Relaxed structures from a DFT study of one Re atom on free-standing monolayer 1H-MoS2 with two S vacancies, one in each face and as close as they can be

They can include metastable forms and reference structures, such as a clean host or a free molecule. Learned potentials proposed many of the starting structures, and made any amorphous part.

A slab (Mo27ReS52, net moment 1 μB), relaxed in r2SCAN+rVV10:
80
Lattice="14.2758 8.2421 0 -14.2758 8.2421 0 0 0 17" pbc="T T F"
S -1.562 2.926 6.837
S 1.733 13.704 6.837
S -4.763 2.78 6.945
S -3.189 5.597 6.934
S 0.005 11.005 6.945
S 3.232 10.959 6.934
S 4.711 2.743 7.021
S -9.491 5.517 6.974
S -6.351 5.542 6.959
S 0.012 5.542 6.974
S 3.16 5.466 6.996
S 6.351 5.499 7.001
S 9.537 5.53 7.004
S 1.604 8.248 6.959
S 4.788 8.221 6.973
S -7.982 8.281 6.996
S -4.782 8.313 6.973
S -1.594 8.294 6.955
S 7.96 8.256 6.981
S 11.158 8.285 6.97
S -6.358 11.028 7.001
S -3.166 11.043 6.981
S 6.365 10.993 6.955
S -1.542 13.797 6.97
S 1.495 2.642 7.06
S -11.26 8.251 7.06
Mo -1.625 1.187 8.449
Mo 0.195 14.518 8.449
Mo -6.339 3.699 8.506
Mo -0.047 3.721 8.54
Mo -3.181 3.765 8.468
Mo -7.928 6.438 8.533
Mo 1.591 6.435 8.533
Mo 4.758 6.404 8.545
Mo -4.768 6.472 8.512
Mo -1.593 6.471 8.511
Mo -6.371 9.195 8.545
Mo -3.172 9.21 8.527
Mo 0.013 9.18 8.506
Mo 3.201 9.154 8.512
Mo 6.369 9.167 8.527
Mo 9.546 9.203 8.52
Mo -1.553 11.943 8.52
Mo 1.65 11.882 8.468
Mo 4.786 11.904 8.511
Mo 3.178 14.618 8.54
Mo 3.12 3.647 8.57
Mo 6.326 3.676 8.561
Mo 7.946 6.435 8.554
Mo 11.12 6.443 8.561
Mo -9.578 9.156 8.57
Mo -4.75 11.942 8.554
Mo 1.456 0.864 8.719
Re 13.792 7.987 9.932
S -4.745 2.811 10.045
S 0.041 11.004 10.045
S 4.722 2.75 10.115
S -1.638 2.873 10.079
S -9.488 5.484 10.086
S -6.334 5.526 10.073
S 3.155 5.5 10.104
S 6.346 5.513 10.108
S 9.533 5.527 10.116
S -3.186 5.563 10.06
S -0.015 5.56 10.086
S 4.776 8.249 10.083
S -7.956 8.26 10.104
S -4.765 8.289 10.083
S -1.58 8.29 10.072
S 1.598 8.271 10.073
S 7.967 8.283 10.09
S 11.219 8.329 10.102
S -6.349 11.017 10.108
S -3.139 11.036 10.09
S 3.205 10.979 10.06
S 6.369 11.006 10.072
S 1.649 13.665 10.08
S -1.474 13.829 10.102
S 1.506 2.737 10.163
S -11.173 8.213 10.163

A slab (Mo27ReS52, net moment 3 μB), relaxed in r2SCAN+rVV10:
80
Lattice="14.2758 8.2421 0 -14.2758 8.2421 0 0 0 17" pbc="T T F"
S -1.562 2.902 6.837
S 1.734 13.681 6.836
S -4.763 2.757 6.946
S -3.189 5.574 6.934
S 3.232 10.936 6.934
S 0.005 10.983 6.946
S 4.711 2.72 7.021
S 3.16 5.442 6.996
S -9.491 5.494 6.974
S -6.351 5.52 6.959
S 0.011 5.518 6.974
S 6.351 5.476 7.001
S 9.537 5.507 7.005
S 1.604 8.225 6.959
S 4.788 8.198 6.973
S 7.96 8.233 6.981
S -7.982 8.259 6.996
S -4.782 8.291 6.973
S -1.594 8.271 6.955
S 11.157 8.263 6.97
S -6.358 11.006 7.001
S -3.165 11.021 6.982
S 6.365 10.97 6.955
S -1.542 13.776 6.971
S 1.494 2.618 7.06
S -11.26 8.227 7.059
Mo -1.626 1.163 8.45
Mo 0.197 14.496 8.45
Mo -6.339 3.676 8.506
Mo -3.181 3.742 8.468
Mo -0.047 3.697 8.54
Mo -7.928 6.415 8.533
Mo -4.768 6.45 8.512
Mo -1.593 6.447 8.511
Mo 1.591 6.411 8.533
Mo 4.757 6.381 8.545
Mo 3.201 9.131 8.512
Mo 6.369 9.144 8.527
Mo -6.371 9.173 8.545
Mo -3.172 9.187 8.527
Mo 0.013 9.158 8.506
Mo 9.545 9.181 8.521
Mo -1.553 11.921 8.521
Mo 1.65 11.859 8.468
Mo 4.787 11.881 8.511
Mo 3.179 14.595 8.54
Mo 3.12 3.623 8.57
Mo 6.325 3.653 8.561
Mo 7.946 6.412 8.555
Mo 11.118 6.422 8.562
Mo -9.578 9.133 8.57
Mo -4.75 11.919 8.555
Mo 1.456 0.839 8.719
Re 13.792 7.962 9.933
S -4.746 2.788 10.045
S 0.042 10.982 10.045
S 4.722 2.727 10.115
S -1.638 2.849 10.08
S -6.334 5.504 10.073
S -3.186 5.54 10.06
S -0.015 5.537 10.086
S 3.155 5.476 10.104
S 6.345 5.49 10.108
S 9.532 5.504 10.117
S -7.956 8.237 10.104
S 1.598 8.247 10.073
S 4.776 8.226 10.083
S -4.764 8.267 10.083
S -1.58 8.267 10.072
S 7.966 8.26 10.09
S 11.217 8.306 10.103
S -6.349 10.994 10.108
S -3.139 11.013 10.09
S 3.205 10.956 10.06
S 6.368 10.983 10.072
S 1.65 13.642 10.079
S 4.788 13.703 10.086
S -1.473 13.809 10.102
S 1.505 2.712 10.164
S -11.173 8.19 10.163

A slab (Mo27ReS52, net moment 1 μB), relaxed in r2SCAN+rVV10:
80
Lattice="14.2758 8.2421 0 -14.2758 8.2421 0 0 0 17" pbc="T T F"
S -10.982 8.142 6.837
S 10.979 8.142 6.837
S -7.855 8.216 6.934
S 7.853 8.216 6.934
S -9.509 10.987 6.946
S 9.506 10.987 6.945
S -1.578 2.689 6.97
S 1.575 2.689 6.97
S -6.318 5.486 6.955
S -3.151 5.473 6.981
S -0.001 5.47 7.004
S 3.148 5.472 6.981
S 6.316 5.486 6.955
S -4.707 8.237 6.973
S -1.567 8.245 7.001
S 1.565 8.245 7.001
S 4.704 8.237 6.973
S -6.322 10.981 6.959
S -3.134 11.025 6.996
S -0.001 11.043 7.021
S 3.132 11.025 6.996
S 6.319 10.981 6.959
S -4.774 13.714 6.974
S 4.772 13.714 6.974
S -1.522 13.879 7.06
S 1.519 13.879 7.06
Mo -12.456 9.066 8.449
Mo 12.454 9.066 8.449
Mo -3.178 3.626 8.52
Mo 3.176 3.626 8.52
Mo -11.051 6.433 8.54
Mo -7.897 6.397 8.511
Mo -4.735 6.395 8.527
Mo 4.733 6.395 8.527
Mo 7.894 6.397 8.511
Mo 11.049 6.433 8.54
Mo -9.446 9.124 8.468
Mo -6.308 9.145 8.512
Mo 6.305 9.145 8.512
Mo 9.443 9.124 8.468
Mo -3.148 9.172 8.545
Mo 3.146 9.172 8.545
Mo -7.925 11.893 8.506
Mo -4.758 11.899 8.533
Mo 4.756 11.899 8.533
Mo 7.922 11.893 8.506
Mo -0.001 3.643 8.561
Mo -1.58 6.395 8.554
Mo 1.578 6.395 8.554
Mo -0.001 9.178 8.561
Mo -1.579 11.969 8.57
Mo 1.577 11.969 8.57
Mo -0.001 14.801 8.719
Re -0.002 0.557 9.931
S -9.49 10.956 10.045
S 9.488 10.956 10.045
S -1.584 2.614 10.102
S 1.582 2.614 10.102
S -9.474 5.485 10.086
S -6.328 5.476 10.072
S -3.17 5.453 10.09
S -0.001 5.475 10.116
S 3.168 5.453 10.09
S 6.326 5.476 10.072
S 9.472 5.485 10.086
S -10.99 8.234 10.079
S -7.886 8.23 10.06
S -4.736 8.234 10.083
S -1.582 8.242 10.108
S 1.58 8.242 10.108
S 4.734 8.234 10.083
S 7.884 8.23 10.06
S 10.988 8.234 10.079
S -6.344 10.975 10.073
S -3.166 11.012 10.104
S -0.001 11.03 10.115
S 3.164 11.012 10.104
S 6.342 10.975 10.073
S -1.598 13.822 10.163
S 1.595 13.822 10.163

A slab (Mo27ReS52, net moment 3 μB), relaxed in r2SCAN+rVV10:
80
Lattice="14.2758 8.2421 0 -14.2758 8.2421 0 0 0 17" pbc="T T F"
S -10.988 8.138 6.837
S 10.974 8.138 6.837
S -7.862 8.212 6.934
S 7.847 8.212 6.934
S -9.515 10.984 6.945
S 9.5 10.984 6.945
S -1.583 2.685 6.97
S 1.569 2.685 6.97
S -6.324 5.482 6.955
S -3.157 5.469 6.981
S -0.007 5.467 7.004
S 3.142 5.469 6.981
S 6.309 5.482 6.955
S -4.713 8.234 6.973
S -1.574 8.241 7.001
S 1.559 8.241 7.001
S 4.698 8.234 6.973
S -6.328 10.978 6.959
S -3.14 11.021 6.995
S -0.007 11.039 7.021
S 3.126 11.021 6.995
S 6.313 10.978 6.959
S -4.78 13.71 6.974
S 4.766 13.71 6.974
S -1.528 13.875 7.06
S 1.513 13.875 7.06
Mo -12.464 9.062 8.449
Mo 12.449 9.062 8.45
Mo -3.184 3.622 8.521
Mo 3.169 3.622 8.52
Mo -11.058 6.429 8.54
Mo -7.903 6.394 8.511
Mo -4.742 6.391 8.527
Mo 4.727 6.391 8.527
Mo 7.888 6.394 8.511
Mo 11.043 6.429 8.54
Mo -9.453 9.121 8.468
Mo -6.314 9.142 8.512
Mo 6.299 9.142 8.512
Mo 9.438 9.121 8.468
Mo -3.155 9.168 8.545
Mo 3.14 9.168 8.545
Mo -7.931 11.889 8.506
Mo -4.764 11.896 8.533
Mo 4.749 11.896 8.533
Mo 7.916 11.89 8.506
Mo -0.007 3.639 8.562
Mo -1.586 6.392 8.555
Mo 1.572 6.392 8.555
Mo -0.007 9.175 8.561
Mo -1.585 11.965 8.57
Mo 1.57 11.965 8.57
Mo -0.007 14.798 8.719
Re -0.007 0.553 9.933
S -9.496 10.953 10.045
S 9.482 10.953 10.045
S -1.59 2.61 10.102
S 1.576 2.61 10.102
S -3.177 5.45 10.09
S 3.162 5.45 10.09
S -9.481 5.482 10.086
S -6.335 5.472 10.072
S -0.007 5.472 10.116
S 6.32 5.472 10.072
S 9.466 5.482 10.086
S -10.997 8.23 10.079
S -7.893 8.226 10.06
S -4.743 8.231 10.082
S -1.588 8.239 10.108
S 1.574 8.239 10.108
S 4.728 8.231 10.082
S 7.878 8.226 10.06
S 10.982 8.231 10.079
S -6.35 10.972 10.073
S -3.172 11.009 10.104
S -0.007 11.026 10.115
S 3.158 11.009 10.104
S 6.336 10.972 10.073
S -1.604 13.818 10.163
S 1.589 13.818 10.163

A slab (Mo27ReS52, net moment 3 μB), relaxed in r2SCAN+rVV10:
80
Lattice="14.2758 8.2421 0 -14.2758 8.2421 0 0 0 17" pbc="T T F"
S -10.779 8.066 6.614
S -7.752 8.184 6.847
S 1.621 2.752 6.861
S -6.284 5.432 6.906
S -3.136 5.408 6.941
S -0.012 5.528 6.896
S 3.162 5.466 6.945
S -4.667 8.224 6.911
S -1.569 8.249 6.939
S 1.561 8.251 6.944
S 6.332 10.928 6.947
S -9.46 10.991 6.896
S -6.314 10.983 6.929
S 3.128 11.011 6.93
S 4.835 13.645 6.874
S 1.499 13.872 6.923
S -1.477 2.496 7.025
S 6.306 5.484 6.969
S 9.468 5.476 7.014
S 4.685 8.219 6.964
S 7.804 8.19 6.996
S 10.856 8.165 7.006
S 9.483 10.903 6.998
S -3.145 11.043 6.957
S -0.023 11.054 6.951
S -1.584 13.919 7.022
Mo -12.085 9.032 8.228
Mo -11.011 6.404 8.381
Mo -7.863 6.373 8.432
Mo -9.325 9.094 8.385
Re -0.015 1.156 8.508
Mo -3.194 3.608 8.536
Mo 3.183 3.609 8.46
Mo -0.006 3.79 8.499
Mo -4.715 6.382 8.468
Mo -1.576 6.397 8.497
Mo 1.563 6.399 8.498
Mo 4.701 6.382 8.526
Mo -6.261 9.121 8.456
Mo 6.245 9.121 8.538
Mo -3.133 9.176 8.491
Mo -0.007 9.191 8.497
Mo 3.119 9.176 8.503
Mo -7.926 11.874 8.491
Mo -4.771 11.875 8.522
Mo 4.757 11.876 8.473
Mo 7.912 11.875 8.504
Mo -1.58 11.991 8.519
Mo 1.565 11.991 8.476
Mo -0.001 14.889 8.498
Mo 7.847 6.372 8.563
Mo 10.995 6.404 8.617
Mo 9.306 9.092 8.611
Mo 12.058 9.035 8.775
S 1.471 2.5 9.975
S -9.481 5.476 9.982
S -6.321 5.485 10.025
S -3.175 5.465 10.05
S -10.873 8.165 9.992
S -7.821 8.191 9.998
S -4.7 8.218 10.03
S -1.575 8.25 10.049
S -9.496 10.904 9.998
S -6.346 10.926 10.048
S 3.131 11.042 10.037
S 0.008 11.053 10.044
S 1.574 13.916 9.977
S -1.631 2.753 10.141
S 3.122 5.41 10.054
S 6.269 5.431 10.089
S -0.001 5.529 10.099
S 4.651 8.224 10.084
S 7.734 8.183 10.149
S 1.555 8.25 10.055
S -3.143 11.01 10.064
S 6.3 10.984 10.065
S 9.446 10.99 10.099
S -4.851 13.642 10.122
S -1.51 13.873 10.071
S 10.756 8.061 10.386
